Relaxed structures from a DFT study of a free-standing (011) film of 8 cation layers cut from polar orthorhombic (Pca21) ZrO2; polar axis c, with 3 NH3 taken up on each face per 38 Å² cell

They can include metastable forms, forms that only their symmetry keeps from distorting, and reference structures, such as a clean host or a free molecule. Many lattices were held, and may come from another functional. Learned potentials proposed many of the starting structures, and made any amorphous part.

A film (18 H, 6 N, 32 O and 16 Zr atoms), relaxed in r2SCAN+rVV10:
72
Lattice="5.2732 0 0 0 7.1749 0 0 0 33.1" pbc="T T F"
H 3.287 1.498 6.988
N 2.65 1.712 7.748
H 1.971 0.954 7.797
H 4.807 3.313 8.019
H 4.674 0.027 8.092
H 1.179 3.202 8.066
H 0.397 4.679 8.309
N 0.365 3.669 8.483
H 3.155 1.689 8.64
O 0.006 6.684 8.631
H 3.731 5.25 9.76
H 2.922 3.897 9.993
O 4.156 1.669 10.401
O 1.483 1.721 10.465
N 3.567 4.53 10.466
Zr 0.238 0.096 10.593
Zr 0.23 3.362 10.846
O 0.934 5.292 10.862
Zr 2.901 1.635 12.111
O 4.077 6.885 12.075
O 1.455 0.07 12.4
Zr 2.498 5.391 12.369
O 1.755 3.376 12.491
O 4.472 2.957 12.559
O 3.806 5.142 13.988
O 3.383 1.107 14.147
O 1.196 5.37 14.113
Zr 5.12 7.044 14.084
Zr 0.16 3.553 14.289
O 0.772 1.576 14.614
O 4.152 3.338 15.829
O 1.535 3.584 15.938
Zr 2.819 5.225 15.912
Zr 2.536 1.721 15.968
O 4.56 6.527 15.988
O 1.9 6.939 16.386
O 3.814 1.55 17.6
O 1.199 1.791 17.726
Zr 5.146 3.405 17.804
O 3.407 4.693 17.817
Zr 0.145 7.158 17.788
O 0.78 5.168 18.164
O 4.07 6.923 19.352
Zr 2.8 1.633 19.548
O 1.414 0.029 19.561
Zr 2.47 5.36 19.554
O 4.576 2.811 19.673
O 1.86 3.363 19.975
O 3.914 5.068 21.033
Zr 5.104 7.022 21.279
O 1.302 5.424 21.372
O 3.352 1.01 21.456
Zr 0.173 3.545 21.523
O 0.779 1.543 21.916
O 3.947 3.28 22.915
Zr 2.897 5.148 22.897
O 4.644 6.258 23.113
O 1.459 3.658 23.167
Zr 2.437 1.845 23.288
H 0.972 6.686 23.727
O 1.941 6.874 23.759
H 4.359 0.164 24.38
N 4.118 1.093 24.762
H 4.995 1.619 24.815
H 4.362 4.649 25.247
N 3.352 4.737 25.201
N 1.664 2.249 25.313
H 0.98 2.981 25.465
H 2.916 3.84 25.478
H 3.744 1.012 25.698
H 3.058 5.475 25.829
H 1.635 1.623 26.112

A film (18 H, 6 N, 32 O and 16 Zr atoms), relaxed in r2SCAN+rVV10:
72
Lattice="5.2732 0 0 0 7.1749 0 0 0 33.1" pbc="T T F"
H 3.136 1.635 7.011
H 4.801 0.165 7.826
N 2.601 1.989 7.798
H 1.805 1.359 7.912
H 0.892 6.437 7.876
H 4.607 3.24 8.046
H 0.984 3.379 8.043
H 0.007 4.712 8.371
N 0.156 6.84 8.446
N 0.121 3.699 8.494
H 3.144 1.839 8.657
H 3.087 4.557 9.851
O 4.143 1.66 10.38
Zr 0.225 0.066 10.549
O 1.45 1.738 10.465
O 3.655 4.612 10.623
O 1.056 5.269 10.744
Zr 0.221 3.357 10.831
Zr 2.892 1.648 12.078
O 4.084 6.904 12.078
O 1.445 0.058 12.347
Zr 2.499 5.398 12.358
O 4.463 2.969 12.539
O 1.732 3.387 12.486
O 3.812 5.143 13.968
O 3.368 1.119 14.123
O 1.201 5.389 14.089
Zr 5.112 7.061 14.054
Zr 0.161 3.564 14.27
O 0.767 1.584 14.587
O 4.151 3.343 15.811
Zr 2.532 1.727 15.946
O 1.534 3.593 15.912
Zr 2.819 5.235 15.891
O 4.553 6.541 15.962
O 1.895 6.945 16.369
O 3.805 1.557 17.581
O 1.189 1.798 17.702
Zr 5.139 3.411 17.785
O 3.401 4.702 17.795
Zr 0.137 7.164 17.765
O 0.771 5.175 18.142
O 4.062 6.93 19.33
O 1.405 0.036 19.539
Zr 2.791 1.639 19.525
Zr 2.461 5.367 19.53
O 4.566 2.818 19.653
O 1.85 3.37 19.95
O 3.905 5.074 21.011
O 1.293 5.43 21.349
Zr 5.095 7.027 21.257
O 3.342 1.015 21.434
Zr 0.164 3.552 21.503
O 0.769 1.549 21.894
O 3.937 3.287 22.892
Zr 2.888 5.154 22.874
O 1.449 3.664 23.144
O 4.635 6.264 23.091
Zr 2.427 1.851 23.265
H 0.962 6.692 23.705
O 1.931 6.88 23.736
H 4.349 0.169 24.36
N 4.108 1.099 24.741
H 4.985 1.624 24.794
N 3.337 4.743 25.18
H 4.346 4.657 25.231
N 1.655 2.253 25.291
H 0.968 2.984 25.443
H 2.901 3.845 25.455
H 3.732 1.018 25.677
H 3.037 5.48 25.807
H 1.625 1.626 26.089

A film (18 H, 6 N, 32 O and 16 Zr atoms), relaxed in r2SCAN+rVV10:
72
Lattice="5.2732 0 0 0 7.1749 0 0 0 33.7" pbc="T T F"
H 3.297 1.486 7.004
H 1.98 0.948 7.815
N 2.66 1.704 7.763
H 4.822 3.31 8.032
H 4.687 0.027 8.115
H 1.194 3.198 8.078
H 0.412 4.675 8.323
N 0.38 3.666 8.495
H 3.164 1.683 8.655
O 0.021 6.682 8.65
H 3.752 5.253 9.767
H 2.94 3.903 10.001
O 4.175 1.665 10.419
O 1.501 1.717 10.48
N 3.587 4.533 10.474
Zr 0.258 0.09 10.613
Zr 0.247 3.361 10.859
O 0.956 5.289 10.873
Zr 2.921 1.633 12.122
O 4.104 6.881 12.098
O 1.483 0.063 12.415
Zr 2.522 5.382 12.383
O 1.772 3.371 12.501
O 4.481 2.973 12.57
O 3.813 5.143 14.015
O 1.204 5.36 14.122
Zr 5.143 7.035 14.108
O 3.409 1.117 14.16
Zr 0.168 3.549 14.305
O 0.791 1.577 14.617
O 4.172 3.342 15.856
Zr 2.831 5.225 15.939
Zr 2.551 1.714 15.967
O 1.556 3.574 15.952
O 4.571 6.531 16.009
O 1.904 6.943 16.377
O 3.834 1.536 17.604
O 1.217 1.778 17.754
Zr 5.171 3.41 17.822
O 3.433 4.72 17.843
Zr 0.162 7.137 17.82
O 0.815 5.165 18.156
O 4.102 6.915 19.397
Zr 2.793 1.637 19.491
Zr 2.489 5.331 19.598
O 1.458 7.167 19.579
O 4.552 2.866 19.669
O 1.849 3.361 19.955
O 3.875 5.07 21.131
Zr 5.09 6.993 21.339
O 3.385 1.114 21.405
O 1.251 5.379 21.444
Zr 0.16 3.501 21.555
O 0.787 1.527 21.847
O 4.012 3.302 23.004
Zr 2.852 5.159 23.006
Zr 2.534 1.765 23.166
O 1.497 3.537 23.215
O 4.427 6.495 23.177
O 1.768 6.907 23.704
H 0.789 6.778 23.755
N 3.123 1.724 25.224
H 0.255 3.552 25.153
N 3.094 4.82 25.299
H 4.122 1.81 25.391
H 3.168 3.808 25.469
H 3.918 5.279 25.676
H 2.816 0.912 25.75
H 2.267 5.123 25.81
N 0.538 3.603 26.131
H 1.311 2.943 26.213
H 5.049 3.246 26.696

A film (18 H, 6 N, 32 O and 16 Zr atoms), relaxed in r2SCAN+rVV10:
72
Lattice="5.2732 0 0 0 7.1749 0 0 0 33.2" pbc="T T F"
H 2.834 1.438 7.01
H 1.931 0.348 7.832
N 2.84 0.811 7.806
H 4.894 3.239 8.082
H 1.238 3.429 8.152
H 4.47 7.074 8.233
H 0.247 4.749 8.421
N 0.363 3.734 8.566
H 2.898 1.366 8.662
O 5.218 6.654 8.716
H 3.716 5.253 9.844
H 2.92 3.888 10.099
O 1.49 1.739 10.51
O 4.16 1.692 10.481
Zr 0.228 0.108 10.64
N 3.57 4.53 10.551
Zr 0.231 3.367 10.94
O 0.937 5.299 10.943
O 4.071 6.895 12.132
Zr 2.902 1.643 12.181
Zr 2.494 5.41 12.443
O 1.446 0.091 12.463
O 4.476 2.956 12.648
O 1.757 3.382 12.569
O 3.813 5.154 14.058
Zr 5.12 7.06 14.15
O 3.379 1.106 14.22
O 1.203 5.389 14.186
Zr 0.166 3.568 14.371
O 0.772 1.586 14.696
O 4.157 3.349 15.906
Zr 2.539 1.731 16.045
O 1.543 3.598 16.012
Zr 2.829 5.239 15.986
O 4.57 6.539 16.06
O 1.909 6.948 16.472
O 3.815 1.563 17.678
O 1.2 1.804 17.801
Zr 5.148 3.417 17.887
O 3.41 4.706 17.893
Zr 0.147 7.169 17.863
O 0.78 5.18 18.245
O 4.072 6.936 19.43
O 1.415 0.042 19.639
Zr 2.801 1.644 19.628
Zr 2.471 5.373 19.63
O 4.578 2.823 19.753
O 1.861 3.376 20.05
O 3.916 5.08 21.11
O 1.304 5.436 21.449
Zr 5.106 7.034 21.356
O 3.354 1.022 21.535
Zr 0.175 3.558 21.603
O 0.781 1.555 21.994
O 3.948 3.293 22.993
Zr 2.899 5.16 22.973
O 1.46 3.671 23.246
O 4.647 6.27 23.19
Zr 2.438 1.858 23.368
H 0.974 6.698 23.803
O 1.942 6.887 23.835
H 4.361 0.176 24.459
N 4.119 1.105 24.841
H 4.996 1.631 24.894
H 4.362 4.667 25.326
N 3.352 4.752 25.278
N 1.665 2.26 25.392
H 0.981 2.992 25.544
H 2.917 3.855 25.556
H 3.746 1.023 25.778
H 3.053 5.491 25.904
H 1.635 1.633 26.19

A film (18 H, 6 N, 32 O and 16 Zr atoms), relaxed in r2SCAN+rVV10:
72
Lattice="5.2732 0 0 0 7.1749 0 0 0 33.1" pbc="T T F"
H 3.145 1.599 7.008
H 4.809 0.139 7.825
N 2.608 1.952 7.794
H 1.813 1.322 7.908
H 0.898 6.408 7.877
H 4.617 3.207 8.044
H 0.995 3.345 8.04
H 0.018 4.679 8.363
N 0.161 6.812 8.446
N 0.132 3.667 8.491
H 3.15 1.807 8.653
H 3.099 4.542 9.846
O 4.151 1.635 10.38
Zr 0.234 0.039 10.549
O 1.457 1.712 10.464
O 3.667 4.59 10.621
O 1.067 5.244 10.741
Zr 0.23 3.333 10.829
Zr 2.9 1.623 12.077
O 4.094 6.879 12.08
O 1.455 0.031 12.346
Zr 2.509 5.372 12.358
O 4.469 2.95 12.537
O 1.74 3.362 12.483
O 3.818 5.119 13.971
O 3.378 1.098 14.123
O 1.207 5.362 14.087
Zr 5.12 7.036 14.056
Zr 0.167 3.539 14.269
O 0.776 1.56 14.584
O 4.16 3.319 15.813
Zr 2.54 1.702 15.946
O 1.542 3.567 15.912
Zr 2.826 5.21 15.893
O 4.558 6.521 15.964
O 1.9 6.921 16.366
O 3.811 1.534 17.583
O 1.196 1.774 17.703
Zr 5.147 3.387 17.786
O 3.41 4.681 17.797
Zr 0.144 7.14 17.767
O 0.781 5.152 18.142
O 4.07 6.908 19.334
O 1.413 0.014 19.541
Zr 2.799 1.617 19.529
Zr 2.469 5.345 19.533
O 4.574 2.796 19.655
O 1.858 3.348 19.952
O 3.912 5.052 21.014
Zr 5.102 7.006 21.26
O 3.35 0.994 21.437
O 1.3 5.408 21.352
Zr 0.172 3.53 21.505
O 0.778 1.528 21.897
O 3.946 3.265 22.895
Zr 2.895 5.133 22.877
O 1.457 3.643 23.148
O 4.643 6.242 23.094
Zr 2.436 1.831 23.268
H 0.971 6.671 23.708
O 1.939 6.859 23.739
H 4.357 0.148 24.362
N 4.116 1.078 24.744
H 4.993 1.603 24.797
H 4.359 4.635 25.23
N 3.349 4.721 25.182
N 1.663 2.233 25.294
H 0.977 2.964 25.447
H 2.913 3.825 25.459
H 3.741 0.997 25.68
H 3.052 5.46 25.81
H 1.633 1.605 26.092

A film (18 H, 6 N, 32 O and 16 Zr atoms), relaxed in r2SCAN+rVV10:
72
Lattice="5.2732 0 0 0 7.1749 0 0 0 33.1" pbc="T T F"
H 3.167 1.629 7.02
H 4.828 0.166 7.84
N 2.63 1.982 7.806
H 1.835 1.352 7.919
H 0.917 6.434 7.89
H 4.639 3.233 8.051
H 1.016 3.373 8.051
H 0.037 4.705 8.376
N 0.152 3.692 8.501
N 0.179 6.834 8.459
H 3.171 1.835 8.666
H 3.12 4.578 9.854
O 4.171 1.654 10.396
O 1.475 1.731 10.477
Zr 0.254 0.058 10.564
O 3.685 4.617 10.63
Zr 0.248 3.355 10.84
O 1.086 5.265 10.754
Zr 2.919 1.647 12.088
O 4.117 6.897 12.099
O 1.48 0.049 12.36
Zr 2.529 5.386 12.375
O 4.485 2.985 12.546
O 1.758 3.381 12.491
O 3.825 5.138 13.999
O 3.403 1.139 14.131
O 1.212 5.377 14.098
Zr 5.141 7.054 14.061
Zr 0.18 3.552 14.289
O 0.797 1.577 14.589
O 4.199 3.344 15.853
O 1.583 3.574 15.913
Zr 2.841 5.225 15.922
Zr 2.565 1.715 15.955
O 4.555 6.569 15.972
O 1.907 6.944 16.362
O 3.814 1.56 17.62
O 1.196 1.78 17.715
Zr 5.172 3.409 17.837
O 3.436 4.724 17.822
Zr 0.152 7.153 17.76
O 0.809 5.183 18.115
O 4.094 6.913 19.346
Zr 2.79 1.638 19.54
O 1.42 0.017 19.572
Zr 2.468 5.334 19.564
O 4.527 2.881 19.69
O 1.825 3.361 19.895
O 3.823 5.141 21.133
Zr 5.128 7.024 21.216
O 1.201 5.373 21.335
O 3.386 1.022 21.434
Zr 0.082 3.532 21.578
O 0.779 1.551 21.851
O 3.912 3.265 22.963
Zr 2.75 5.183 22.965
O 1.42 3.637 23.171
O 4.69 6.258 23.18
Zr 2.416 1.762 23.27
H 0.281 6.399 23.639
O 1.96 6.886 23.631
H 5.087 1.298 24.695
H 3.971 0.111 24.936
N 4.095 1.113 24.861
N 1.645 2.199 25.309
H 4.217 4.581 25.33
N 3.212 4.704 25.26
H 0.873 2.851 25.399
H 2.754 3.791 25.466
H 3.837 1.562 25.732
H 2.916 5.388 25.948
H 1.586 1.54 26.08

A film (18 H, 6 N, 32 O and 16 Zr atoms), relaxed in r2SCAN+rVV10:
72
Lattice="5.2732 0 0 0 7.1749 0 0 0 33.6" pbc="T T F"
H 3.48 1.425 7.014
H 5.165 0.087 7.845
N 2.974 1.829 7.796
H 4.982 3.149 7.924
H 1.29 6.415 7.871
H 2.166 1.226 7.962
H 1.366 3.238 7.956
H 0.422 4.599 8.276
N 0.503 3.579 8.391
N 0.509 6.723 8.443
H 3.535 1.701 8.645
H 3.607 4.962 9.616
O 4.502 1.537 10.435
O 1.761 1.556 10.442
O 4.169 4.911 10.394
O 1.534 5.111 10.616
Zr 0.607 7.006 10.588
Zr 0.582 3.256 10.719
Zr 3.216 1.515 12.021
Zr 2.985 5.119 12.234
O 4.593 6.803 12.226
O 2.019 3.244 12.318
O 4.614 3.34 12.33
O 2.002 6.98 12.283
O 3.878 1.468 14.03
O 1.309 5.106 14.018
O 3.942 5.113 14.109
O 1.186 1.512 14.237
Zr 0.25 3.316 14.222
Zr 0.227 6.891 14.166
Zr 2.795 1.506 15.777
Zr 2.818 5.103 15.823
O 1.779 3.337 15.887
O 4.399 3.283 15.913
O 1.765 6.862 15.872
O 4.386 6.901 15.903
O 1.088 1.488 17.695
O 3.724 1.519 17.678
O 1.058 5.128 17.729
O 3.726 5.075 17.695
Zr 0.048 3.291 17.823
Zr 0.032 6.912 17.763
Zr 2.637 1.512 19.411
O 1.657 3.299 19.362
Zr 2.577 5.114 19.385
O 4.183 6.913 19.484
O 4.241 3.248 19.566
O 1.541 6.914 19.57
O 0.824 1.598 21.332
O 0.823 5.04 21.266
O 3.499 5.135 21.265
O 3.512 1.422 21.368
Zr 5.121 6.916 21.365
Zr 4.895 3.309 21.579
Zr 2.255 5.051 22.878
Zr 2.227 1.626 23.006
O 1.303 6.901 22.984
O 3.608 3.331 23.161
O 1.075 3.358 23.156
O 3.941 6.707 23.202
H 4.507 6.759 23.978
H 4.585 3.488 24.956
N 2.331 1.349 25.152
N 2.345 5.372 25.205
H 2.424 6.392 25.32
H 0.682 3.014 25.637
H 1.485 5.028 25.644
H 1.561 1.032 25.732
H 2.958 1.881 25.745
H 3.143 4.943 25.666
N 5.146 3.615 25.803
H 4.642 3.21 26.586
